Relaxed point defects in Lu2Mo3O12 (Pbcn)

Each is one defect in a periodic cell, named by the atoms that it adds and removes. Nearby atoms may have rearranged, and its site needn't be the most stable one. Unless it was free, the lattice is the bulk crystal's, which may come from another functional.

N in place of one O atom (Lu8Mo12NO47, charge +1), loosely relaxed in r2SCAN:
68
Lattice="0 9.877 0 0 0 9.9825 13.7534 0 0" pbc="T T T"
O 10.169 8.119 0.042
O 10.394 3.15 0.132
Lu 5.306 7.422 0.317
Lu 1.533 2.483 0.391
O 13.182 3.088 0.654
O 7.379 8.079 0.72
O 11.752 5.565 0.837
O 8.835 0.647 0.936
Mo 11.667 3.828 1.128
Mo 8.937 8.776 1.129
O 7.647 3.62 1.396
O 12.957 8.386 1.36
O 1.134 0.631 1.526
O 5.694 5.719 1.67
O 4.695 8.549 2.124
O 1.767 3.466 2.38
Mo 0.061 9.476 2.439
Mo 6.815 4.675 2.535
O 11.37 3.475 2.842
O 9.346 8.377 2.801
O 12.62 0.626 3.273
O 8.001 5.681 3.373
O 1.024 8.601 3.615
O 5.908 3.707 3.693
Mo 5.047 8.905 3.807
O 4.95 0.765 4.058
Mo 1.71 4.035 4.054
O 1.936 5.761 4.161
O 6.647 8.29 4.202
Lu 11.965 2.205 4.522
Lu 8.607 7.375 4.635
N 13.746 3.676 4.705
O 3.861 8.121 4.865
O 3.003 3.217 4.965
O 10.664 6.452 5.127
O 9.982 1.994 5.282
Lu 5.08 2.54 5.356
Lu 1.865 7.606 5.387
O 12.755 4.215 5.564
O 13.392 7.049 5.582
O 7.148 1.658 5.757
O 8.93 9.231 5.783
Mo 12.107 5.98 5.985
Mo 8.743 1.066 6.174
O 12.809 1.205 6.272
O 7.819 6.226 6.326
O 5.727 4.237 6.611
O 1.284 9.276 6.663
O 2.233 6.316 7.122
O 4.465 1.431 7.16
Mo 13.739 0.291 7.466
Mo 6.919 5.215 7.464
O 11.791 6.105 7.695
O 8.987 1.281 7.899
O 8.026 4.135 8.307
O 12.663 9.02 8.263
O 0.693 1.378 8.643
O 6.093 6.243 8.627
Mo 4.785 1.064 8.854
Mo 2.012 5.986 8.85
O 4.893 9.197 9.074
O 1.956 4.253 9.161
O 6.319 1.783 9.323
O 0.481 6.686 9.338
Lu 12.153 7.338 9.604
Lu 8.378 2.433 9.694
O 3.301 6.708 9.797
O 3.513 1.732 9.878

N in place of one O atom (Lu8Mo12NO47, charge +3, atomic moments summing to 1.6 μB), loosely relaxed in r2SCAN:
68
Lattice="0 9.877 0 0 0 9.9825 13.7534 0 0" pbc="T T T"
O 10.671 3.188 0.244
O 10.073 7.979 0.21
Lu 1.664 2.496 0.34
Lu 5.312 7.149 0.472
O 7.209 8.171 0.615
O 13.481 3.277 0.912
O 8.908 0.587 0.996
O 11.922 5.681 0.965
Mo 8.81 8.715 1.169
Mo 11.894 3.958 1.275
O 12.961 8.704 1.318
O 7.757 3.381 1.468
O 5.709 5.367 1.534
O 1.316 0.795 1.667
O 4.533 8.144 2.209
O 2.532 3.442 2.274
Mo 6.86 4.447 2.524
Mo 0.094 9.679 2.476
O 9.015 8.297 2.869
O 11.507 3.66 2.965
O 12.706 0.859 3.295
O 7.964 5.553 3.291
O 0.897 8.64 3.652
O 5.93 3.56 3.765
Mo 1.984 3.911 3.849
Mo 4.835 8.57 3.892
O 4.903 0.477 4.034
O 1.981 5.632 4.004
O 0.416 3.302 4.185
O 6.364 7.887 4.393
Lu 12.101 2.421 4.698
Lu 8.469 7.238 4.679
O 3.589 7.935 4.926
O 10.203 1.497 5.236
Lu 5.437 2.091 5.209
O 10.37 6.523 5.322
Lu 1.482 7.426 5.345
N 3.119 3.107 5.365
O 13.241 6.594 5.573
O 7.412 1.746 5.807
O 11.812 4.136 6.017
O 8.701 9.033 5.959
Mo 8.916 0.876 6.242
O 7.528 5.744 6.176
Mo 11.759 5.884 6.209
O 13.072 1.315 6.311
O 2.672 3.033 6.497
O 1.16 9.044 6.756
O 2.134 6.142 7.03
O 4.799 1.028 7.137
O 5.554 3.66 7.319
Mo 0.043 0.29 7.541
Mo 6.926 4.991 7.606
O 9.236 1.214 7.938
O 11.603 6.296 7.909
Mo 5.124 2.146 8.434
O 8.181 4.132 8.429
O 12.553 9.234 8.359
O 0.932 1.307 8.688
O 6.253 6.189 8.651
Mo 2.008 6.106 8.786
O 6.576 1.745 9.269
O 1.997 4.429 9.311
O 0.521 6.884 9.287
O 3.429 6.935 9.487
O 3.809 2.246 9.555
Lu 12.168 7.478 9.681
Lu 8.783 2.347 9.772

N in place of one O atom (Lu8Mo12NO47, atomic moments summing to 0.7 μB), loosely relaxed in r2SCAN:
68
Lattice="0 9.877 0 0 0 9.9825 13.7534 0 0" pbc="T T T"
O 10.499 3.192 0.182
O 10.117 8.091 0.197
Lu 1.633 2.486 0.338
Lu 5.239 7.393 0.338
O 13.316 3.173 0.736
O 7.292 8.14 0.737
O 8.828 0.684 0.916
O 11.857 5.634 0.902
Mo 11.776 3.896 1.172
Mo 8.851 8.822 1.183
O 7.696 3.626 1.348
O 12.922 8.615 1.32
O 1.189 0.769 1.664
O 5.718 5.699 1.668
O 2.371 3.607 2.057
O 4.565 8.484 2.131
Mo 6.882 4.675 2.502
Mo 0.004 9.635 2.485
O 11.455 3.585 2.879
O 9.154 8.51 2.89
O 12.584 0.792 3.296
O 8.076 5.697 3.297
O 6.033 3.699 3.697
O 0.826 8.632 3.674
Mo 2.075 3.954 3.777
Mo 4.904 8.818 3.827
O 1.948 5.699 4.023
O 5.027 0.682 4.068
N 0.452 3.272 4.252
O 6.424 8.054 4.271
Lu 12.086 2.453 4.657
Lu 8.497 7.382 4.663
O 3.256 3.129 4.801
O 3.619 8.165 4.839
O 10.113 1.704 5.176
O 10.515 6.731 5.169
Lu 5.269 2.461 5.332
Lu 1.622 7.437 5.328
O 13.334 6.666 5.716
O 7.318 1.775 5.755
O 11.78 4.248 5.88
O 8.741 9.16 5.929
Mo 8.845 1.022 6.189
Mo 11.771 5.987 6.156
O 12.936 1.288 6.301
O 7.719 6.158 6.306
O 5.68 4.155 6.696
O 1.159 9.106 6.688
O 4.598 1.332 7.094
O 2.316 6.321 7.096
Mo 13.739 0.269 7.493
Mo 6.868 5.18 7.496
O 9.184 1.349 7.886
O 11.462 6.304 7.861
O 8.031 4.157 8.334
O 12.542 9.135 8.302
O 0.819 1.273 8.667
O 6.05 6.226 8.65
Mo 4.894 1.034 8.806
Mo 1.973 5.992 8.792
O 1.877 4.252 9.037
O 4.913 9.175 9.092
O 0.433 6.728 9.219
O 6.449 1.722 9.261
Lu 12.127 7.425 9.643
Lu 8.503 2.461 9.661
O 3.624 1.78 9.77
O 3.246 6.67 9.808

N in place of one O atom (Lu8Mo12NO47, charge +2, atomic moments summing to 0.7 μB), loosely relaxed in r2SCAN:
68
Lattice="0 9.877 0 0 0 9.9825 13.7534 0 0" pbc="T T T"
O 10.074 8.065 0.142
Lu 5.198 7.372 0.237
Lu 1.512 2.488 0.288
O 10.396 3.202 0.303
O 7.252 8.059 0.57
O 13.256 3.205 0.785
O 11.785 5.661 0.864
O 8.759 0.588 1.006
Mo 8.781 8.706 1.142
Mo 11.716 3.942 1.215
O 12.833 8.731 1.279
O 5.797 5.564 1.453
O 7.554 3.364 1.58
O 1.165 0.802 1.653
O 2.519 3.565 2.08
O 4.631 8.318 2.155
Mo 6.624 4.488 2.516
Mo 13.722 9.676 2.464
O 8.998 8.223 2.829
O 11.471 3.678 2.95
O 12.629 0.886 3.346
O 5.243 3.588 3.469
Mo 3.305 3.997 3.547
O 7.684 5.393 3.55
O 0.782 8.596 3.59
O 3.915 5.88 3.811
Mo 4.902 8.783 3.834
O 5.089 0.664 3.969
N 2.616 5.775 4.029
O 6.37 8.005 4.419
Lu 11.792 2.382 4.68
Lu 8.434 7.241 4.702
O 3.054 2.925 4.876
O 3.535 8.355 4.857
O 10.488 6.59 5.08
O 9.923 1.615 5.215
Lu 1.564 7.576 5.36
Lu 5.174 2.217 5.491
O 13.346 6.635 5.482
O 7.165 1.515 5.885
O 11.896 4.194 5.854
Mo 11.819 5.951 6.044
O 8.745 8.994 5.996
Mo 8.741 0.844 6.287
O 12.866 1.392 6.277
O 7.815 6.04 6.414
O 5.723 4.083 6.468
O 1.075 9.2 6.654
O 2.215 6.361 7.076
O 4.39 1.354 7.241
Mo 13.651 0.352 7.465
Mo 6.808 5.075 7.475
O 11.593 6.362 7.738
O 9.099 1.2 7.969
O 12.464 9.215 8.262
O 7.846 4.035 8.448
O 5.876 6.137 8.519
O 0.761 1.331 8.641
Mo 1.911 6.01 8.783
Mo 4.779 1.055 8.946
O 1.787 4.271 9.04
O 4.745 9.197 9.186
O 6.376 1.67 9.331
O 0.414 6.787 9.269
Lu 12.097 7.465 9.602
Lu 8.46 2.352 9.745
O 3.206 6.623 9.808
O 3.582 1.842 9.96

One O vacancy (Lu8Mo12O47), loosely relaxed in r2SCAN:
67
Lattice="0 9.877 0 0 0 9.9825 13.7534 0 0" pbc="T T T"
O 10.126 8.116 0.129
O 10.458 3.203 0.241
Lu 1.617 2.44 0.336
Lu 5.255 7.418 0.326
O 13.286 3.141 0.546
O 7.318 8.125 0.687
O 8.82 0.691 0.878
O 11.875 5.633 0.861
Mo 11.814 3.896 1.127
Mo 8.867 8.825 1.135
O 7.669 3.648 1.346
O 12.848 8.608 1.362
O 1.25 0.611 1.535
O 5.692 5.715 1.652
O 4.602 8.521 2.114
O 1.926 3.371 2.285
Mo 6.828 4.675 2.502
Mo 0.068 9.581 2.463
O 9.177 8.483 2.836
O 11.66 3.588 2.86
O 12.785 0.85 3.319
O 7.993 5.689 3.353
O 5.926 3.679 3.643
O 0.9 8.542 3.614
Mo 4.886 8.802 3.827
Mo 1.866 3.767 3.994
O 4.899 0.659 4.134
O 1.518 5.457 4.33
O 6.448 8.129 4.271
Lu 8.504 7.417 4.649
Lu 12.249 2.503 4.663
O 3.628 8.004 4.773
O 3.071 2.976 5.013
O 10.222 1.878 5.167
O 10.47 6.635 5.176
Lu 5.192 2.481 5.32
Lu 1.618 7.386 5.339
O 7.345 1.833 5.618
O 13.249 6.944 5.788
O 8.858 9.279 5.789
O 12.086 4.324 5.852
Mo 8.893 1.14 6.087
Mo 11.798 6.04 6.17
O 13.026 1.285 6.282
O 7.696 6.258 6.328
O 5.693 4.192 6.628
O 1.268 9.109 6.668
O 4.625 1.371 7.125
O 2.309 6.309 7.143
Mo 0.07 0.246 7.462
Mo 6.853 5.217 7.47
O 9.145 1.432 7.807
O 11.439 6.284 7.877
O 8.019 4.192 8.307
O 12.625 9.113 8.272
O 0.891 1.252 8.639
O 5.999 6.218 8.637
Mo 4.9 1.061 8.834
Mo 1.993 6.001 8.847
O 4.922 9.199 9.093
O 1.963 4.267 9.153
O 6.451 1.745 9.293
O 0.439 6.708 9.265
Lu 8.488 2.493 9.644
Lu 12.142 7.436 9.631
O 3.639 1.807 9.813
O 3.243 6.735 9.846

One O vacancy (Lu8Mo12O47, charge -1, atomic moments summing to 0.9 μB), relaxed in r2SCAN:
67
Lattice="0 9.877 0 0 0 9.9825 13.7534 0 0" pbc="T T T"
O 10.1 8.115 0.113
O 10.495 3.134 0.215
Lu 5.222 7.479 0.29
Lu 1.666 2.411 0.4
O 13.348 3.177 0.658
O 7.284 8.158 0.678
O 8.792 0.716 0.82
O 11.786 5.588 0.934
Mo 8.842 8.852 1.115
Mo 11.801 3.841 1.172
O 7.679 3.687 1.305
O 12.843 8.525 1.394
O 1.128 0.661 1.649
O 5.708 5.78 1.592
O 4.555 8.574 2.087
O 2.453 3.322 2.225
Mo 6.836 4.736 2.453
Mo 13.749 9.519 2.532
O 9.15 8.54 2.828
O 11.599 3.489 2.887
O 7.997 5.758 3.312
O 12.618 0.664 3.42
O 5.924 3.752 3.607
O 0.882 8.472 3.639
Mo 4.857 8.894 3.793
Mo 2.074 3.759 3.901
O 4.838 0.763 4.057
O 6.43 8.233 4.221
O 2.209 5.465 4.338
O 0.636 2.91 4.529
Lu 8.477 7.46 4.626
Lu 12.24 2.417 4.713
O 3.624 8.137 4.799
O 10.126 1.845 5.115
Lu 5.129 2.573 5.236
O 10.464 6.71 5.173
Lu 1.665 7.329 5.347
O 7.234 1.881 5.574
O 13.317 6.69 5.66
O 8.744 9.298 5.799
O 11.84 4.253 5.853
Mo 8.789 1.169 6.049
Mo 11.769 5.992 6.13
O 7.653 6.292 6.29
O 12.853 1.221 6.426
O 5.63 4.241 6.594
O 1.165 9.071 6.64
O 4.542 1.467 7.036
O 2.267 6.32 7.207
Mo 6.805 5.256 7.438
Mo 0.031 0.212 7.531
O 9.077 1.493 7.76
O 11.487 6.303 7.844
O 7.979 4.242 8.283
O 12.645 9.059 8.4
O 5.954 6.263 8.603
Mo 4.886 1.078 8.733
O 0.911 1.225 8.669
Mo 1.971 5.973 8.911
O 4.946 9.2 8.958
O 6.437 1.784 9.188
O 1.989 4.231 9.19
O 0.394 6.618 9.357
Lu 8.467 2.528 9.61
Lu 12.101 7.367 9.679
O 3.638 1.74 9.787
O 3.212 6.747 9.899

One O vacancy (Lu8Mo12O47, charge +2), loosely relaxed in HSE06:
67
Lattice="0 9.877 0 0 0 9.9825 13.7534 0 0" pbc="T T T"
O 3.578 1.844 0.069
O 10.12 8.138 0.105
Lu 5.224 7.492 0.167
Lu 1.475 2.477 0.293
O 10.309 3.301 0.396
O 7.318 8.112 0.501
O 13.167 3.191 0.59
O 11.813 5.661 0.896
O 8.767 0.63 0.959
Mo 8.825 8.761 1.087
Mo 11.723 3.95 1.202
O 12.875 8.706 1.302
O 5.816 5.707 1.438
O 7.414 3.436 1.629
O 1.087 0.844 1.719
O 2.366 3.613 2.132
O 4.696 8.454 2.111
Mo 6.566 4.631 2.521
Mo 13.721 9.637 2.506
O 9.038 8.273 2.759
O 11.642 3.615 2.925
O 12.586 0.748 3.418
O 5.093 3.936 3.524
O 7.674 5.492 3.507
Mo 3.168 4.119 3.551
O 0.845 8.561 3.564
Mo 4.936 8.87 3.79
O 4.971 0.744 4.018
O 2.549 5.64 4.04
O 6.436 8.161 4.322
Lu 11.824 2.343 4.708
Lu 8.501 7.347 4.681
O 2.943 2.994 4.819
O 3.649 8.208 4.756
O 10.539 6.649 5.109
O 9.872 1.735 5.235
Lu 1.654 7.427 5.276
Lu 5.082 2.326 5.511
O 13.387 6.552 5.475
O 7.1 1.589 5.835
O 11.847 4.201 5.836
Mo 11.849 5.944 6.037
O 8.731 9.122 5.97
Mo 8.674 0.958 6.259
O 12.954 1.376 6.294
O 5.736 4.185 6.449
O 7.815 6.112 6.367
O 1.115 9.13 6.544
O 2.258 6.335 7.109
O 4.304 1.557 7.296
Mo 0.022 0.3 7.414
Mo 6.82 5.169 7.437
O 11.658 6.343 7.722
O 8.991 1.314 7.934
O 12.608 9.193 8.246
O 7.821 4.14 8.432
O 5.907 6.244 8.455
O 0.924 1.236 8.585
Mo 1.966 6 8.804
Mo 4.738 1.158 8.957
O 1.863 4.277 9.079
O 4.759 9.301 9.092
O 6.314 1.778 9.342
O 0.475 6.754 9.283
Lu 12.151 7.459 9.598
Lu 8.403 2.441 9.759
O 3.256 6.638 9.801

One O vacancy (Lu8Mo12O47, charge +1, atomic moments summing to 0.9 μB), loosely relaxed in HSE06:
67
Lattice="0 9.877 0 0 0 9.9825 13.7534 0 0" pbc="T T T"
O 10.086 8.094 0.105
Lu 5.186 7.454 0.235
Lu 1.511 2.489 0.305
O 10.324 3.246 0.37
O 13.17 3.173 0.569
O 7.289 8.098 0.558
O 11.787 5.635 0.865
O 8.777 0.602 0.971
Mo 8.811 8.734 1.11
Mo 11.723 3.922 1.176
O 12.831 8.667 1.325
O 5.774 5.701 1.517
O 1.082 0.778 1.644
O 7.422 3.428 1.629
O 2.333 3.586 2.045
O 4.639 8.469 2.129
Mo 13.713 9.625 2.485
Mo 6.564 4.604 2.567
O 9.056 8.256 2.779
O 11.64 3.606 2.902
O 12.608 0.783 3.386
Mo 3.122 4.252 3.446
O 5.197 3.868 3.564
O 7.691 5.47 3.553
O 0.832 8.575 3.567
Mo 4.928 8.878 3.805
O 5.037 0.738 4.001
O 2.453 5.745 4.041
O 6.424 8.13 4.311
Lu 11.854 2.358 4.7
Lu 8.459 7.326 4.698
O 3.087 3.074 4.814
O 3.637 8.284 4.81
O 10.52 6.644 5.106
O 9.923 1.747 5.233
Lu 1.67 7.424 5.265
Lu 5.032 2.413 5.426
O 13.353 6.634 5.506
O 7.148 1.657 5.768
O 11.901 4.224 5.811
O 8.702 9.148 5.934
Mo 11.837 5.963 6.039
Mo 8.677 0.991 6.232
O 12.927 1.362 6.292
O 7.816 6.142 6.432
O 5.762 4.175 6.552
O 1.107 9.141 6.564
O 2.24 6.363 7.125
O 4.388 1.456 7.232
Mo 0.001 0.298 7.423
Mo 6.836 5.176 7.506
O 11.611 6.331 7.728
O 8.96 1.339 7.919
O 12.591 9.177 8.26
O 7.859 4.158 8.498
O 5.904 6.229 8.532
O 0.886 1.247 8.582
Mo 1.936 5.994 8.805
Mo 4.758 1.086 8.903
O 1.835 4.267 9.031
O 4.766 9.23 9.08
O 6.324 1.714 9.335
O 0.43 6.731 9.28
Lu 12.123 7.451 9.595
Lu 8.372 2.424 9.783
O 3.209 6.628 9.825
O 3.561 1.792 9.944

One O vacancy (Lu8Mo12O47), relaxed in HSE06:
67
Lattice="0 9.877 0 0 0 9.9825 13.7534 0 0" pbc="T T T"
O 10.097 8.12 0.142
O 10.511 3.128 0.241
Lu 5.223 7.473 0.293
Lu 1.653 2.41 0.389
O 13.337 3.181 0.659
O 7.305 8.162 0.668
O 8.793 0.695 0.829
O 11.795 5.567 0.922
Mo 8.841 8.849 1.113
Mo 11.808 3.841 1.173
O 7.681 3.689 1.338
O 12.864 8.534 1.401
O 5.724 5.75 1.597
O 1.128 0.656 1.658
O 4.58 8.564 2.114
O 2.43 3.345 2.244
Mo 6.833 4.725 2.46
Mo 0.004 9.52 2.53
O 9.137 8.53 2.807
O 11.621 3.502 2.875
O 7.977 5.733 3.315
O 12.642 0.666 3.405
O 5.922 3.758 3.597
O 0.878 8.486 3.632
Mo 4.867 8.886 3.807
Mo 2.045 3.769 3.896
O 4.851 0.74 4.085
O 6.423 8.231 4.239
O 2.203 5.454 4.326
O 0.652 2.943 4.55
Lu 8.486 7.455 4.636
Lu 12.225 2.413 4.715
O 3.64 8.131 4.79
O 10.119 1.835 5.135
O 10.482 6.71 5.185
Lu 5.183 2.554 5.254
Lu 1.665 7.335 5.347
O 7.275 1.875 5.571
O 13.303 6.678 5.646
O 8.748 9.309 5.809
O 11.834 4.269 5.851
Mo 8.803 1.16 6.061
Mo 11.774 5.991 6.123
O 7.661 6.273 6.307
O 12.876 1.216 6.427
O 5.662 4.245 6.606
O 1.154 9.078 6.652
O 4.552 1.468 7.069
O 2.258 6.306 7.22
Mo 6.817 5.258 7.449
Mo 0.032 0.215 7.528
O 9.073 1.476 7.756
O 11.509 6.3 7.823
O 7.968 4.249 8.295
O 12.658 9.076 8.389
O 5.97 6.261 8.592
Mo 4.891 1.089 8.748
O 0.906 1.217 8.657
Mo 1.973 5.97 8.909
O 4.943 9.234 8.978
O 6.426 1.777 9.198
O 1.988 4.246 9.187
O 0.42 6.615 9.357
Lu 8.483 2.527 9.621
Lu 12.11 7.369 9.677
O 3.657 1.754 9.778
O 3.207 6.739 9.878
